Relaxed point defects in Cd2TeSe (P-4m2)

Each is one defect in a periodic cell, named by the atoms that it adds and removes. Nearby atoms may have rearranged, and its site needn't be the most stable one. Unless it was free, the lattice is the bulk crystal's, which may come from another functional.

One interstitial Cl atom (Cd32ClSe16Te16), relaxed in r2SCAN+rVV10 with the lattice free:
65
Lattice="-8.9293 -8.9293 0 -8.9293 8.9293 0 26.7878 0 -12.733" pbc="T T T"
Cd 13.358 -6.683 -11.051
Cd 13.358 6.7 -11.051
Cd 8.845 -2.251 -11.038
Cd 17.87 -2.251 -11.038
Cd 13.358 -2.187 -11.033
Cd 13.358 2.204 -11.033
Cd 8.845 2.268 -11.038
Cd 17.87 2.268 -11.038
Se 11.157 -6.72 -9.557
Se 11.011 -2.338 -9.557
Se 15.705 -2.338 -9.557
Se 6.629 -2.192 -9.557
Cl 13.358 0.009 -9.557
Se 6.629 2.21 -9.557
Se 11.011 2.355 -9.557
Se 15.705 2.355 -9.557
Se 11.157 6.737 -9.557
Cd 11.098 -4.504 -8.076
Cd 6.688 -4.408 -8.076
Cd 2.191 0.009 -8.063
Cd 6.666 0.009 -8.063
Cd 11.162 0.009 -8.081
Cd 15.553 0.009 -8.081
Cd 6.688 4.425 -8.076
Cd 11.098 4.521 -8.076
Te 4.428 -4.49 -6.382
Te -0.058 0.009 -6.376
Te 4.428 0.009 -6.365
Te 8.914 0.009 -6.376
Te 4.428 4.507 -6.382
Te -0.036 -4.456 -6.345
Te 8.893 -4.456 -6.345
Te -4.501 0.009 -6.156
Cd 0.013 -6.69 -4.67
Cd 4.428 -2.251 -4.698
Cd -0.086 -2.222 -4.67
Cd -0.086 2.24 -4.67
Cd 4.428 2.268 -4.698
Cd 0.013 6.707 -4.67
Cd -4.501 -2.252 -4.57
Cd -4.501 2.269 -4.57
Se -2.25 -6.676 -3.252
Se 2.177 -2.236 -3.252
Se 2.177 2.254 -3.252
Se -2.25 6.693 -3.252
Se -6.746 -2.243 -3.13
Se -2.256 -2.243 -3.13
Se -6.746 2.26 -3.13
Se -2.256 2.26 -3.13
Cd -11.17 0.009 -1.812
Cd 2.168 0.009 -1.812
Cd -6.732 -4.506 -1.711
Cd -2.27 -4.506 -1.711
Cd -6.761 0.009 -1.683
Cd -2.241 0.009 -1.683
Cd -6.732 4.523 -1.711
Cd -2.27 4.523 -1.711
Te -13.43 0.009 -0.225
Te -8.932 -8.921 0
Te -8.966 -4.456 -0.037
Te -4.501 -4.477 -0.005
Te -8.999 0.009 0
Te -4.501 0.009 -0.016
Te -8.966 4.473 -0.037
Te -4.501 4.494 -0.005
